Relaxed point defects in BaHfSeS2 (Pnma)

Each is one defect in a periodic cell, named by the atoms that it adds and removes. Nearby atoms may have rearranged, and its site needn't be the most stable one. Unless it was free, the lattice is the bulk crystal's, which may come from another functional.

Se in place of one Hf atom (Ba12Hf11S24Se13, charge -4), loosely relaxed in r2SCAN:
60
Lattice="7.0055 0 -6.974 0 -10.5121 0 -7.0055 0 -13.948" pbc="T T T"
Ba 0.046 -8.102 -20.641
Se -1.139 -1.376 -18.118
Se 0.116 -7.871 -17.499
Hf 0.014 -5.325 -17.464
Ba -3.177 -7.806 -17.116
Se 0.44 -2.886 -16.784
S 2.211 -5.608 -16.012
S 2.071 -10.304 -15.84
S -1.416 -5.512 -15.313
S -1.437 -10.184 -15.228
Se -3.473 -2.625 -14.35
Ba 0.345 -7.95 -14.164
Hf -3.486 -10.491 -14.056
Hf -3.472 -5.222 -13.946
Se -3.666 -7.82 -13.751
Ba -6.888 -2.501 -13.84
Ba -0.246 -2.418 -13.765
Se 3.689 -7.881 -13.494
S -5.593 -5.076 -12.57
S 1.403 -5.038 -12.578
S 1.539 -0.16 -12.399
S -5.291 -0.133 -12.431
S -2.103 -4.969 -11.854
S -1.963 -0.169 -11.914
Se -0.144 -7.835 -10.763
Ba 3.297 -2.586 -10.643
Ba -3.588 -2.419 -10.57
Hf -0.003 -10.464 -10.479
Ba -3.558 -8.14 -10.541
Hf 0.023 -5.229 -10.516
Ba 3.865 -7.862 -10.235
Se 0.014 -2.6 -10.122
S 2.114 -5.401 -9.12
S 2.049 -10.173 -9.044
S 5.563 -10.2 -8.484
S -1.384 -10.377 -8.373
S 5.621 -5.672 -8.392
S -1.347 -5.347 -8.349
Se 3.704 -2.639 -7.347
Ba 0.121 -7.872 -7.212
Se -3.57 -2.646 -7.207
Hf -3.51 -10.498 -7.045
Hf -3.482 -5.311 -7.048
Hf 3.536 -5.283 -6.983
Hf 3.49 -0.051 -7.036
Ba -0.347 -2.643 -6.816
Se 3.286 -7.827 -6.709
S 1.438 -4.916 -5.584
S 1.424 -0.407 -5.598
S 4.793 -10.015 -5.121
S -2.068 -5.058 -4.879
S 4.934 -5.084 -4.914
S -2.023 -0.196 -4.912
Se 0.188 -7.879 -3.917
Ba 3.076 -2.683 -3.725
Hf 0.014 -5.279 -3.482
Hf 0.015 -0.001 -3.549
Se -0.214 -2.64 -3.149
S 2.075 -10.38 -2.161
S 2.092 -5.334 -2.114

Se in place of one Hf atom (Ba12Hf11S24Se13, charge -1, atomic moments summing to 0.7 μB), loosely relaxed in r2SCAN:
60
Lattice="7.0055 0 -6.974 0 -10.5121 0 -7.0055 0 -13.948" pbc="T T T"
Ba -0.079 -2.778 -20.733
S -2.047 -4.996 -18.877
Se 0.186 -7.893 -17.766
Se -1.32 -9.771 -17.33
Ba -3.566 -7.44 -17.271
Hf -0.062 -5.098 -17.292
Se -0.019 -2.639 -17.067
S 2.142 -10.209 -15.96
S 2.052 -5.567 -15.938
S -5.096 -5.303 -15.802
S -1.481 -5.562 -15.32
S -1.297 -10.437 -15.196
Se -3.511 -2.663 -14.251
Ba 0.37 -7.938 -14.161
Ba -6.743 -7.964 -14.066
Hf -3.666 -0.02 -13.942
Hf -3.523 -5.26 -13.805
Ba -0.184 -2.706 -13.807
Se -3.411 -7.892 -13.694
Se 3.669 -7.888 -13.557
S -5.54 -0.241 -12.579
S 1.487 -5.059 -12.482
S 1.542 -0.295 -12.502
S -5.56 -5.245 -12.37
S -1.956 -0.242 -12.042
S -2.081 -4.956 -11.809
Se 0.043 -7.889 -10.879
Ba 3.333 -2.525 -10.713
Ba -3.835 -2.393 -10.609
Hf 0.03 -5.273 -10.451
Hf 0.023 -0.022 -10.539
Ba -3.256 -7.926 -10.363
Ba 3.807 -7.894 -10.319
Se 0.055 -2.654 -10.123
S 2.082 -10.249 -9.079
S 2.043 -5.595 -8.955
S -1.377 -10.332 -8.492
S 5.559 -10.196 -8.517
S 5.539 -5.606 -8.392
S -1.393 -5.53 -8.382
Se 3.513 -2.677 -7.448
Se -3.476 -2.659 -7.337
Ba 0.25 -7.971 -7.151
Hf -3.5 -10.505 -7.106
Hf 3.488 -0.015 -7.052
Hf -3.48 -5.285 -6.999
Hf 3.51 -5.263 -6.963
Ba -0.197 -2.649 -6.852
Se 3.581 -7.955 -6.515
S 1.493 -0.301 -5.566
S 1.503 -5.007 -5.449
S 5.038 -0.776 -5.249
S -1.938 -0.191 -5.013
S -2.055 -4.998 -4.898
Se 0.115 -7.838 -3.862
Ba 3.216 -2.685 -3.582
Hf 0.015 -10.49 -3.531
Hf -0.056 -5.207 -3.453
Se -0.095 -2.601 -3.106
S 2.199 -10.251 -2.199

Se in place of one Hf atom (Ba12Hf11S24Se13, charge -3, atomic moments summing to 0.7 μB), loosely relaxed in r2SCAN:
60
Lattice="7.0055 0 -6.974 0 -10.5121 0 -7.0055 0 -13.948" pbc="T T T"
S -2.087 -5.054 -18.814
Se -1.238 -1.587 -18.33
Se 0.152 -7.856 -17.532
Hf 0.035 -5.338 -17.461
Ba -3.166 -7.843 -17.103
Se 0.324 -2.775 -16.81
S 2.177 -5.441 -16.019
S 2.083 -10.286 -15.874
S -1.49 -10.25 -15.345
S -1.402 -5.528 -15.309
Se -3.415 -2.646 -14.349
Ba 0.259 -8.023 -14.157
Hf -3.478 -10.507 -14.02
Ba -6.805 -2.568 -14.035
Hf -3.442 -5.232 -13.923
Ba -6.878 -8.122 -13.729
Se -3.581 -7.841 -13.678
Ba -0.224 -2.425 -13.714
Se 3.629 -7.851 -13.578
S -5.579 -5.04 -12.549
S 1.403 -5.03 -12.548
S -5.354 -0.233 -12.48
S 1.539 -0.14 -12.394
S -1.97 -0.154 -11.912
S -2.103 -4.962 -11.825
Se -0.093 -7.825 -10.758
Ba 3.306 -2.564 -10.642
Ba -3.641 -2.408 -10.578
Hf -0.007 -10.452 -10.467
Hf 0.023 -5.215 -10.486
Ba -3.483 -8.015 -10.418
Ba 3.835 -7.864 -10.289
Se 0.031 -2.588 -10.111
S 2.104 -5.434 -9.057
S 2.058 -10.17 -9.023
S 5.545 -10.197 -8.504
S -1.378 -10.341 -8.374
S 5.609 -5.674 -8.379
S -1.372 -5.355 -8.345
Se 3.729 -2.629 -7.328
Ba 0.166 -7.849 -7.203
Se -3.559 -2.615 -7.194
Hf -3.521 -10.477 -7.058
Hf -3.498 -5.271 -7.015
Hf 3.495 -0.045 -7.041
Hf 3.547 -5.285 -6.949
Ba -0.329 -2.623 -6.827
Se 3.352 -7.854 -6.604
S 1.427 -4.928 -5.573
S 1.467 -0.393 -5.571
S 4.931 -10.063 -5.117
S -2.094 -5.08 -4.866
S -2.021 -0.139 -4.933
Se 0.194 -7.879 -3.921
Ba 2.975 -2.727 -3.665
Hf 0.003 -10.496 -3.55
Hf -0.006 -5.308 -3.477
Se -0.265 -2.645 -3.247
S 2.035 -10.389 -2.119
S 2.055 -5.358 -2.061

Ba in place of one Se atom (Ba13Hf12S24Se11, charge +2), relaxed in r2SCAN:
60
Lattice="7.0055 0 -6.974 0 -10.5121 0 -7.0055 0 -13.948" pbc="T T T"
Se 0.362 -7.877 -17.858
Ba -3.226 -7.874 -17.522
Hf -0.105 -10.483 -17.359
Hf -0.097 -5.264 -17.349
Se -0.172 -2.62 -17.045
S 2.039 -10.367 -15.932
S -4.996 -9.968 -15.863
S 2.054 -5.399 -15.933
S -4.986 -5.82 -15.846
S -1.55 -9.923 -15.363
S -1.527 -5.829 -15.347
Se -3.085 -2.626 -14.776
Ba 0.784 -7.888 -14.359
Hf -3.722 -4.873 -14.002
Hf -3.726 -0.369 -14.011
Ba 0.006 -2.625 -13.739
Ba -2.341 -7.868 -13.186
S 1.472 -5.142 -12.503
S -5.573 -4.868 -12.472
S -5.557 -0.391 -12.458
S 1.506 -0.126 -12.476
S -2.188 -5.027 -11.982
S -2.167 -0.216 -12.006
Se -0.068 -7.88 -10.959
Hf -0.09 -10.511 -10.524
Hf -0.08 -5.25 -10.504
Ba -3.769 -2.614 -10.488
Ba 3.262 -2.609 -10.515
Ba 3.572 -7.894 -10.321
Se -0.112 -2.63 -10.264
Ba -3.207 -7.884 -9.802
S 1.94 -10.318 -9.011
S 1.969 -5.446 -9.03
S -1.463 -10.299 -8.456
S 5.491 -10.419 -8.431
S -1.443 -5.474 -8.42
S 5.525 -5.36 -8.385
Se -3.51 -2.632 -7.254
Se 3.331 -2.627 -7.266
Hf 3.422 -10.499 -7.039
Ba 0.231 -7.897 -7.047
Hf 3.425 -5.272 -7.028
Hf -3.456 -5.199 -6.896
Ba -0.159 -2.628 -6.851
Hf -3.451 -0.065 -6.915
Se 3.551 -7.885 -6.813
Ba 6.57 -2.627 -6.789
Se -3.186 -7.885 -6.584
S 1.468 -5.116 -5.458
S 1.487 -0.156 -5.441
S 4.977 -0.138 -4.97
S 4.964 -5.107 -4.95
S -2.023 -4.939 -4.887
S -1.991 -0.325 -4.933
Ba 3.266 -2.623 -3.947
Se -0.167 -7.886 -3.772
Hf -0.03 -5.262 -3.433
Hf -0.023 -0.001 -3.445
Se 0.165 -2.636 -3.049
Ba -0.037 -7.907 -0.196

Ba in place of one Se atom (Ba13Hf12S24Se11, charge +4), relaxed in r2SCAN:
60
Lattice="7.0055 0 -6.974 0 -10.5121 0 -7.0055 0 -13.948" pbc="T T T"
Se 0.378 -7.877 -17.859
Ba -3.278 -7.886 -17.54
Hf -0.033 -10.485 -17.39
Hf -0.044 -5.263 -17.378
Se -0.177 -2.622 -17.089
S 1.994 -10.382 -15.877
S 1.997 -5.368 -15.883
S -4.982 -9.955 -15.79
S -4.979 -5.838 -15.783
S -1.58 -9.906 -15.359
S -1.575 -5.873 -15.333
Se -3.015 -2.645 -14.933
Ba 0.69 -7.882 -14.232
Hf -3.607 -0.441 -14.056
Hf -3.625 -4.837 -14.033
Ba 0.121 -2.592 -13.779
Ba -2.786 -7.9 -13.22
S 1.486 -5.13 -12.466
S -5.512 -4.855 -12.479
S -5.473 -0.377 -12.474
S 1.544 -0.102 -12.42
S -2.197 -5.084 -11.993
S -2.142 -0.218 -12.04
Se -0.289 -7.882 -11.055
Ba 3.286 -2.604 -10.561
Hf -0.058 -10.507 -10.485
Hf -0.051 -5.274 -10.475
Ba -3.731 -2.623 -10.457
Ba 3.632 -7.912 -10.317
Se -0.133 -2.633 -10.288
Ba -3.288 -7.857 -9.741
S 1.908 -10.253 -8.984
S 1.94 -5.531 -9.016
S 5.467 -10.418 -8.462
S -1.496 -10.296 -8.476
S -1.475 -5.452 -8.436
S 5.506 -5.348 -8.409
Se 3.306 -2.63 -7.327
Ba 6.892 -7.9 -7.168
Se -3.493 -2.622 -7.222
Hf 3.445 -10.498 -7.02
Ba 0.206 -7.893 -7.032
Hf 3.448 -5.279 -7.018
Hf -3.441 -5.196 -6.861
Ba -0.158 -2.619 -6.851
Hf -3.427 -0.047 -6.88
Se 3.534 -7.887 -6.823
Ba 6.574 -2.617 -6.795
Se -3.211 -7.877 -6.564
S 1.494 -5.108 -5.444
S 1.528 -0.151 -5.414
S 4.985 -5.124 -4.968
S 5.015 -0.133 -4.999
S -1.99 -4.943 -4.888
S -1.942 -0.316 -4.938
Ba 3.256 -2.625 -4.034
Se -0.108 -7.883 -3.749
Hf 0.016 -10.51 -3.429
Hf 0.005 -5.255 -3.422
Se 0.21 -2.634 -3.023

Ba in place of one Se atom (Ba13Hf12S24Se11, charge +3, atomic moments summing to 0.6 μB), relaxed in r2SCAN:
60
Lattice="7.0055 0 -6.974 0 -10.5121 0 -7.0055 0 -13.948" pbc="T T T"
Se 0.356 -7.879 -17.854
Ba -3.25 -7.886 -17.522
Hf -0.083 -10.481 -17.358
Hf -0.094 -5.266 -17.341
Se -0.17 -2.623 -17.054
S 2.028 -10.369 -15.912
S 2.033 -5.388 -15.917
S -4.999 -9.973 -15.84
S -4.992 -5.809 -15.844
S -1.549 -9.929 -15.369
S -1.539 -5.844 -15.349
Se -3.049 -2.642 -14.818
Ba 0.762 -7.885 -14.306
Hf -3.717 -4.868 -14.003
Hf -3.7 -0.406 -14.021
Ba 0.046 -2.596 -13.758
Ba -2.474 -7.888 -13.236
S 1.475 -5.122 -12.488
S -5.563 -4.876 -12.46
S -5.527 -0.388 -12.45
S 1.532 -0.116 -12.443
S -2.187 -5.055 -11.972
S -2.141 -0.23 -12.013
Se -0.147 -7.879 -11.005
Hf -0.08 -5.254 -10.496
Ba -3.758 -2.623 -10.487
Ba 3.284 -2.603 -10.535
Hf -0.084 -0.003 -10.51
Ba 3.599 -7.91 -10.326
Se -0.102 -2.631 -10.254
Ba -3.247 -7.865 -9.794
S 1.926 -10.279 -8.992
S 1.959 -5.5 -9.026
S -1.474 -10.291 -8.467
S 5.475 -10.412 -8.449
S -1.454 -5.46 -8.426
S 5.514 -5.356 -8.4
Se -3.51 -2.623 -7.253
Se 3.318 -2.629 -7.293
Hf 3.431 -10.502 -7.027
Ba 0.219 -7.893 -7.043
Hf 3.431 -5.274 -7.026
Hf -3.456 -5.195 -6.885
Hf -3.439 -0.053 -6.906
Se 3.55 -7.887 -6.807
Ba -0.159 -2.62 -6.84
Ba 6.574 -2.624 -6.789
Se -3.19 -7.878 -6.582
S 1.475 -5.109 -5.46
S 1.509 -0.151 -5.426
S 4.966 -5.117 -4.955
S 4.994 -0.144 -4.981
S -2.01 -4.929 -4.9
S -1.965 -0.327 -4.947
Ba 3.267 -2.627 -3.967
Se -0.147 -7.882 -3.773
Hf -0.005 -10.508 -3.438
Hf -0.016 -5.258 -3.432
Se 0.171 -2.633 -3.045
Ba -0.057 -7.898 -0.194

Ba in place of one Hf atom (Ba13Hf11S24Se12, charge -2), loosely relaxed in r2SCAN:
60
Lattice="7.0055 0 -6.974 0 -10.5121 0 -7.0055 0 -13.948" pbc="T T T"
Se 0.012 -7.655 -18.102
Hf -0.004 -5.241 -17.444
Ba -0.052 -0.007 -17.404
Ba -3.211 -7.814 -17.181
Se 0.066 -2.848 -16.698
S 2.102 -5.636 -15.947
S 2.316 -9.959 -15.85
S -1.508 -5.727 -15.408
S -1.543 -9.79 -15.083
Se -3.232 -2.644 -14.396
Ba 0.485 -7.803 -14.07
Hf -3.51 -0.031 -13.962
Hf -3.509 -5.285 -13.929
Ba -0.166 -2.613 -13.614
Se -3.813 -7.843 -13.476
S -5.551 -0.507 -12.827
S 1.505 -5.039 -12.496
S -5.497 -4.721 -12.47
S 1.484 -0.196 -12.479
S -2.012 -5.043 -11.9
S -2.109 -0.228 -11.809
Se 0.064 -7.893 -10.811
Ba -3.801 -2.644 -10.694
Ba 3.272 -2.576 -10.693
Hf 0.058 -5.283 -10.462
Hf -0.034 -0.018 -10.458
Ba -3.167 -7.808 -10.369
Ba 3.759 -7.931 -10.26
Se -0.001 -2.658 -10.129
S 2.052 -10.283 -9.089
S 2.053 -5.601 -9.017
S 5.519 -10.339 -8.472
S -1.384 -5.462 -8.406
S 5.518 -5.494 -8.416
S -1.314 -10.341 -8.342
Se 3.216 -2.702 -7.508
Se -3.551 -2.61 -7.367
Ba 0.261 -7.898 -7.125
Hf -3.433 -10.478 -6.951
Hf -3.451 -5.258 -7.024
Hf 3.435 -0.049 -7.021
Hf 3.46 -5.262 -6.942
Ba 6.56 -2.673 -6.879
Ba -0.248 -2.645 -6.831
Se 3.576 -7.923 -6.562
Se -3.209 -7.833 -6.478
S 1.316 -0.192 -5.636
S 1.407 -5.075 -5.533
S 4.688 -0.628 -5.115
S 4.92 -4.871 -4.976
S -2.051 -4.955 -4.922
S -2.045 -0.212 -4.881
Se 0.037 -7.87 -3.814
Ba 3.15 -2.731 -3.575
Hf 0.043 -10.508 -3.513
Hf -0.054 -5.253 -3.483
Se -0.081 -2.633 -3.171
S 2.128 -10.309 -2.186
S 2.003 -5.439 -2.023
Ba 0.145 -7.96 -0.286

Ba in place of one Hf atom (Ba13Hf11S24Se12, charge -1, atomic moments summing to 0.7 μB), relaxed in r2SCAN:
60
Lattice="7.0055 0 -6.974 0 -10.5121 0 -7.0055 0 -13.948" pbc="T T T"
Se 0.226 -7.693 -18.069
Hf -0.033 -5.285 -17.376
Ba -3.378 -7.657 -17.325
Ba -0.367 -10.454 -17.051
Se 0.116 -2.821 -16.892
S -4.977 -5.364 -15.96
S 2.274 -10.068 -15.895
S 2.106 -5.58 -15.913
S -1.465 -5.663 -15.374
S -1.926 -9.181 -14.95
Se -3.177 -2.569 -14.551
Ba 0.591 -7.758 -14.019
Hf -3.519 -5.174 -13.917
Hf -3.676 -0.13 -13.917
Ba -0.074 -2.838 -13.664
Se -3.769 -7.786 -13.488
S -5.579 -0.38 -12.563
S -5.434 -4.755 -12.46
S 1.464 -0.245 -12.545
S 1.578 -5.13 -12.436
S -1.987 -4.974 -11.924
S -2.073 -0.286 -11.927
Se -0.011 -7.919 -10.822
Ba 3.312 -2.575 -10.683
Ba -3.744 -2.584 -10.592
Hf 0.058 -5.312 -10.455
Hf -0.039 -0.059 -10.534
Ba 3.788 -7.932 -10.289
Ba -3.226 -7.834 -10.328
Se 0.049 -2.687 -10.146
S 2.032 -10.27 -9.119
S 2.053 -5.639 -8.998
S 5.497 -10.345 -8.505
S -1.344 -10.414 -8.405
S -1.369 -5.486 -8.399
S 5.555 -5.535 -8.402
Se 3.279 -2.722 -7.48
Se -3.542 -2.654 -7.301
Ba 0.257 -7.968 -7.158
Hf 3.418 -0.07 -7.065
Hf -3.408 -5.277 -7.003
Hf 3.493 -5.29 -6.977
Hf -3.426 0.001 -6.991
Ba -0.23 -2.679 -6.86
Ba 6.626 -2.639 -6.804
Se 3.565 -7.947 -6.629
Se -3.168 -7.883 -6.539
S 1.352 -0.267 -5.611
S 1.451 -5.085 -5.517
S 4.757 -0.568 -5.167
S 4.949 -4.938 -4.957
S -2.021 -4.981 -4.913
S -2.032 -0.216 -4.918
Se 0.073 -7.884 -3.831
Ba 3.076 -2.706 -3.759
Hf -0.025 -5.266 -3.475
Hf 0.009 -0.031 -3.523
Se -0.113 -2.645 -3.127
S 2.084 -10.296 -2.14
Ba 0.11 -8.024 -0.277

Hf in place of one S atom (Ba12Hf13S23Se12, charge +2, atomic moments summing to 1.4 μB), loosely relaxed in r2SCAN:
60
Lattice="7.0055 0 -6.974 0 -10.5121 0 -7.0055 0 -13.948" pbc="T T T"
S -1.978 -4.941 -18.905
Hf -0.076 -10.398 -17.674
Se -0.011 -7.836 -17.667
Ba -3.406 -7.798 -17.397
Hf 0.025 -5.214 -17.425
Se 0.247 -2.52 -16.97
S -4.842 -10.327 -16.037
S 2.085 -5.515 -16.024
S -1.505 -5.333 -15.457
S -1.124 -10.406 -15.26
Hf 1.217 -0.866 -15.063
Se -3.661 -2.638 -14.243
Ba -6.79 -7.826 -14.082
Ba 0.139 -7.643 -14.02
Hf -3.567 -5.315 -13.997
Hf -3.428 -0.013 -13.99
Se -3.396 -7.917 -13.767
Se 3.562 -7.777 -13.672
Ba -0.555 -2.995 -13.501
S 1.39 -0.099 -12.724
S -5.556 -5.052 -12.508
S 1.505 -5.028 -12.468
S -5.436 -0.091 -12.464
S -2.049 -5.24 -11.937
S -2.025 -0.26 -11.927
Se 0.052 -7.891 -10.727
Ba -3.579 -2.825 -10.718
Ba 3.297 -2.695 -10.553
Hf 0.034 -10.504 -10.504
Ba -3.372 -8.044 -10.377
Hf 0.029 -5.299 -10.419
Ba 3.755 -7.838 -10.297
Se -0.029 -2.63 -10.199
S 2.126 -10.355 -9.143
S 2.066 -5.464 -9.003
S -1.405 -10.242 -8.481
S 5.549 -5.453 -8.457
S 5.628 -10.266 -8.384
S -1.455 -5.328 -8.433
Se -3.707 -2.453 -7.47
Se 3.479 -2.613 -7.302
Ba 0.238 -7.777 -7.142
Hf 3.474 -10.508 -7.042
Hf -3.516 -5.171 -7.017
Hf 3.533 -5.223 -6.973
Hf -3.224 -10.293 -6.881
Ba -0.196 -2.606 -6.852
Ba 6.818 -2.588 -6.867
Se 3.57 -7.874 -6.705
S 1.438 -0.167 -5.576
S 1.484 -5.017 -5.533
S -2.028 -4.937 -5.024
S 4.884 -0.288 -4.93
S -2.067 -0.279 -4.817
Se 0.033 -7.859 -3.845
Ba 3.235 -2.678 -3.623
Hf 0.057 -10.487 -3.47
Hf -0.024 -5.217 -3.519
Se -0.028 -2.612 -3.171
S 2.012 -5.473 -2.056

Hf in place of one S atom (Ba12Hf13S23Se12, charge +4, atomic moments summing to 1.2 μB), relaxed in r2SCAN:
60
Lattice="7.0055 0 -6.974 0 -10.5121 0 -7.0055 0 -13.948" pbc="T T T"
S -1.941 -4.985 -18.921
Hf -0.164 -10.384 -17.749
Se 0.077 -7.856 -17.594
Ba -3.43 -7.759 -17.448
Hf 0.033 -5.212 -17.441
Se 0.259 -2.492 -16.935
S -4.781 -10.346 -16.058
S 2.057 -5.434 -16.003
S -1.528 -5.31 -15.486
S -1.1 -10.388 -15.274
Hf 1.18 -0.858 -15.078
Se -3.634 -2.636 -14.228
Hf -3.573 -5.321 -14.022
Hf -3.464 -0.03 -13.959
Ba 0.009 -7.575 -13.943
Se -3.455 -7.927 -13.769
Se 3.398 -7.84 -13.75
Ba -0.532 -3.014 -13.477
S 1.391 -0.123 -12.748
S -5.529 -5.025 -12.49
S -5.473 -0.135 -12.467
S 1.533 -5.03 -12.436
S -1.997 -5.271 -11.978
S -2.005 -0.24 -11.944
Se 0.096 -7.907 -10.68
Ba -3.544 -2.882 -10.739
Ba 3.349 -2.747 -10.474
Hf 0.013 -0.011 -10.492
Ba -3.304 -7.884 -10.387
Hf 0.051 -5.299 -10.402
Ba 3.707 -7.806 -10.326
Se -0.035 -2.637 -10.184
S 2.128 -10.388 -9.183
S 2.052 -5.444 -8.977
S -1.439 -10.257 -8.463
S -1.489 -5.361 -8.453
S 5.534 -5.352 -8.483
S 5.648 -10.341 -8.376
Se -3.755 -2.428 -7.494
Se 3.437 -2.611 -7.205
Hf 3.458 -10.5 -7.101
Ba 0.264 -7.775 -7.091
Hf -3.52 -5.203 -7.014
Hf 3.54 -5.229 -6.975
Ba 6.819 -2.62 -6.961
Hf -3.161 -10.336 -6.783
Se 3.629 -7.876 -6.772
Ba -0.108 -2.639 -6.829
S 1.419 -0.072 -5.608
S 1.514 -5.101 -5.511
S -2.018 -4.979 -5.058
S 4.827 -0.253 -4.928
S -2.057 -0.24 -4.767
Se -0.002 -7.858 -3.767
Ba 3.284 -2.731 -3.598
Hf -0.024 -5.215 -3.533
Hf 0.135 -10.47 -3.443
Se 0.012 -2.602 -3.277
S 1.992 -5.461 -2.038
Ba 0.149 -7.784 -0.168

Hf in place of one S atom (Ba12Hf13S23Se12, charge +3, atomic moments summing to 0.7 μB), relaxed in r2SCAN:
60
Lattice="7.0055 0 -6.974 0 -10.5121 0 -7.0055 0 -13.948" pbc="T T T"
S -1.969 -4.959 -18.905
Hf -0.097 -10.369 -17.708
Se 0.019 -7.837 -17.637
Ba -3.419 -7.795 -17.427
Hf 0.028 -5.184 -17.435
Se 0.252 -2.518 -16.946
S -4.829 -10.332 -16.038
S 2.076 -5.485 -16.021
S -1.512 -5.325 -15.462
S -1.111 -10.402 -15.264
Hf 1.204 -0.88 -15.053
Se -3.658 -2.639 -14.243
Ba -6.819 -7.812 -14.114
Ba 0.082 -7.609 -13.993
Hf -3.57 -5.318 -14.01
Hf -3.44 -0.021 -13.993
Se -3.415 -7.926 -13.761
Se 3.482 -7.796 -13.689
Ba -0.562 -2.994 -13.481
S 1.398 -0.121 -12.72
S -5.554 -5.041 -12.51
S 1.508 -5.022 -12.46
S -5.431 -0.117 -12.45
S -2.038 -5.251 -11.945
S -2.005 -0.258 -11.945
Se 0.068 -7.898 -10.719
Ba -3.567 -2.833 -10.735
Ba 3.315 -2.711 -10.511
Hf 0.035 0 -10.514
Ba -3.348 -7.996 -10.378
Hf 0.037 -5.294 -10.413
Ba 3.73 -7.834 -10.311
Se -0.037 -2.633 -10.175
S 2.12 -10.363 -9.149
S 2.063 -5.466 -8.999
S -1.421 -10.236 -8.486
S 5.549 -5.391 -8.46
S 5.632 -10.309 -8.385
S -1.461 -5.354 -8.428
Se -3.717 -2.45 -7.482
Se 3.439 -2.612 -7.255
Hf 3.476 -10.506 -7.058
Ba 0.27 -7.783 -7.115
Hf -3.516 -5.164 -7.024
Hf 3.536 -5.225 -6.975
Hf -3.187 -10.286 -6.859
Ba 6.808 -2.592 -6.911
Ba -0.162 -2.613 -6.825
Se 3.619 -7.875 -6.736
S 1.44 -0.109 -5.582
S 1.489 -5.067 -5.531
S -2.033 -4.949 -5.033
S 4.876 -0.297 -4.93
S -2.062 -0.288 -4.809
Se 0.003 -7.859 -3.807
Ba 3.257 -2.697 -3.613
Hf 0.071 -10.483 -3.472
Hf -0.027 -5.216 -3.528
Se 0.004 -2.61 -3.218
S 2.009 -5.481 -2.053

Hf in place of one S atom (Ba12Hf13S23Se12, charge +1, atomic moments summing to 0.6 μB), loosely relaxed in r2SCAN:
60
Lattice="7.0055 0 -6.974 0 -10.5121 0 -7.0055 0 -13.948" pbc="T T T"
S -1.982 -4.942 -18.906
Hf -0.021 -10.346 -17.674
Se -0.03 -7.813 -17.63
Ba -3.397 -7.814 -17.385
Hf 0.029 -5.167 -17.427
Se 0.233 -2.522 -16.972
S -4.845 -10.328 -16.05
S 2.091 -5.521 -16.033
S -1.497 -5.308 -15.444
S -1.127 -10.449 -15.251
Hf 1.201 -0.902 -15.06
Se -3.679 -2.635 -14.233
Ba -6.784 -7.831 -14.061
Ba 0.124 -7.639 -14.028
Hf -3.558 -5.297 -14.007
Hf -3.41 0 -14.013
Se -3.401 -7.908 -13.776
Se 3.522 -7.776 -13.658
Ba -0.571 -2.952 -13.466
S 1.396 -0.133 -12.714
S -5.558 -5.071 -12.513
S 1.496 -5.009 -12.48
S -5.423 -0.087 -12.472
S -2.052 -5.221 -11.937
S -2.018 -0.255 -11.933
Se 0.056 -7.884 -10.737
Ba -3.597 -2.803 -10.73
Ba 3.279 -2.688 -10.57
Hf 0.052 -10.493 -10.519
Ba -3.368 -8.045 -10.387
Hf 0.033 -5.285 -10.428
Ba 3.758 -7.861 -10.29
Se -0.038 -2.631 -10.175
S 2.122 -10.353 -9.115
S 2.077 -5.473 -9.011
S -1.418 -10.24 -8.497
S 5.559 -5.471 -8.454
S 5.629 -10.255 -8.381
S -1.45 -5.357 -8.428
Se -3.701 -2.46 -7.474
Se 3.491 -2.621 -7.317
Ba 0.252 -7.798 -7.172
Hf -3.509 -5.16 -7.029
Hf 3.532 -5.23 -6.979
Hf 3.496 -0.012 -7
Hf -3.221 -10.272 -6.899
Ba -0.217 -2.6 -6.856
Ba 6.822 -2.584 -6.845
Se 3.57 -7.877 -6.689
S 1.432 -0.182 -5.576
S 1.474 -5.008 -5.548
S -2.034 -4.941 -5.02
S 4.897 -0.319 -4.917
S -2.069 -0.29 -4.824
Se 0.034 -7.864 -3.864
Ba 3.234 -2.683 -3.611
Hf 0.044 -10.5 -3.472
Hf -0.022 -5.228 -3.523
Se -0.035 -2.619 -3.155
S 2.023 -5.474 -2.073

Hf in place of one S atom (Ba12Hf13S23Se12, charge +5, atomic moments summing to 0.6 μB), loosely relaxed in r2SCAN:
60
Lattice="7.0055 0 -6.974 0 -10.5121 0 -7.0055 0 -13.948" pbc="T T T"
S -1.918 -4.996 -18.94
Hf -0.25 -10.404 -17.785
Se 0.084 -7.882 -17.606
Hf 0.032 -5.26 -17.45
Se 0.274 -2.458 -16.921
S -4.73 -10.36 -16.075
S 2.038 -5.422 -15.984
S -1.546 -5.29 -15.511
S -1.046 -10.345 -15.296
Hf 1.152 -0.891 -15.028
Se -3.617 -2.628 -14.219
Hf -3.58 -5.336 -14.016
Ba -0.01 -7.551 -13.939
Hf -3.519 -0.038 -13.913
Se -3.478 -7.933 -13.783
Se 3.365 -7.869 -13.764
Ba -0.542 -3.054 -13.462
S 1.407 -0.133 -12.754
S -5.513 -5 -12.471
S -5.532 -0.154 -12.481
S 1.554 -5.026 -12.42
S -1.989 -5.301 -11.984
S -2.007 -0.214 -11.944
Se 0.115 -7.92 -10.671
Ba -3.537 -2.898 -10.733
Ba 3.368 -2.773 -10.461
Hf -0.014 -0.019 -10.452
Ba -3.296 -7.857 -10.387
Hf 0.052 -5.317 -10.396
Ba 3.703 -7.758 -10.321
Se -0.044 -2.636 -10.201
S 2.149 -10.4 -9.233
S 2.029 -5.418 -8.953
S -1.509 -5.364 -8.47
S 5.508 -5.327 -8.513
S 5.671 -10.367 -8.369
S -1.41 -10.257 -8.411
Se -3.747 -2.383 -7.522
Hf 3.441 -10.492 -7.155
Se 3.443 -2.604 -7.178
Ba 0.271 -7.748 -7.061
Hf -3.517 -5.256 -7.006
Hf 3.544 -5.227 -6.975
Ba 6.826 -2.662 -7.019
Se 3.636 -7.874 -6.809
Ba -0.045 -2.675 -6.838
Hf -3.116 -10.355 -6.724
S 1.42 -0.049 -5.626
S 1.546 -5.129 -5.482
S -2.004 -4.998 -5.079
S 4.773 -0.211 -4.934
S -2.036 -0.189 -4.734
Se 0 -7.856 -3.736
Ba 3.3 -2.765 -3.587
Ba 3.531 -7.709 -3.526
Hf -0.023 -5.212 -3.536
Hf 0.19 -10.462 -3.424
Se 0.013 -2.593 -3.331
S 1.963 -5.431 -2.01
Ba 0.114 -7.755 -0.179
